Relaxed crystal structures

Sr2SeS (R-3m), relaxed in r2SCAN+rVV10:
{"group": "R-3m", "cell": {"a": 4.332, "c": 21.244}, "sites": [["Sr", "6c", 0, 0, 0.2527], ["S", "3a", 0, 0, 0], ["Se", "3b", 0, 0, 0.5]]}

NaYS2 (R-3m), relaxed in r2SCAN+rVV10:
{"group": "R-3m", "cell": {"a": 3.961, "c": 19.705}, "sites": [["S", "6c", 0, 0, 0.2565], ["Y", "3a", 0, 0, 0], ["Na", "3b", 0, 0, 0.5]]}

Tl2IBr (R-3m), relaxed in r2SCAN+rVV10:
{"group": "R-3m", "cell": {"a": 4.815, "c": 23.199}, "sites": [["Tl", "6c", 0, 0, 0.2563], ["Br", "3a", 0, 0, 0], ["I", "3b", 0, 0, 0.5]]}

Tl2BrCl (R-3m), relaxed in r2SCAN+rVV10:
{"group": "R-3m", "cell": {"a": 4.595, "c": 22.317}, "sites": [["Tl", "6c", 0, 0, 0.2543], ["Cl", "3a", 0, 0, 0], ["Br", "3b", 0, 0, 0.5]]}

Tl2BrCl (R-3m), relaxed in r2SCAN:
{"group": "R-3m", "cell": {"a": 4.643, "c": 22.66}, "sites": [["Tl", "6c", 0, 0, 0.2541], ["Cl", "3a", 0, 0, 0], ["Br", "3b", 0, 0, 0.5]]}

KTlCl2 (R-3m), relaxed in r2SCAN+rVV10:
{"group": "R-3m", "cell": {"a": 4.429, "c": 22.097}, "sites": [["Cl", "6c", 0, 0, 0.2464], ["Tl", "3a", 0, 0, 0], ["K", "3b", 0, 0, 0.5]]}

Ca2SeS (R-3m), relaxed in r2SCAN+rVV10:
{"group": "R-3m", "cell": {"a": 4.094, "c": 20.074}, "sites": [["Ca", "6c", 0, 0, 0.2529], ["S", "3a", 0, 0, 0], ["Se", "3b", 0, 0, 0.5]]}

Ca2PI (R-3m), relaxed in r2SCAN:
{"group": "R-3m", "cell": {"a": 4.302, "c": 22.284}, "sites": [["Ca", "6c", 0, 0, 0.2703], ["P", "3a", 0, 0, 0], ["I", "3b", 0, 0, 0.5]]}

Ca2NI (R-3m), relaxed in r2SCAN+rVV10:
{"group": "R-3m", "cell": {"a": 3.789, "c": 21.646}, "sites": [["Ca", "6c", 0, 0, 0.2784], ["N", "3a", 0, 0, 0], ["I", "3b", 0, 0, 0.5]]}
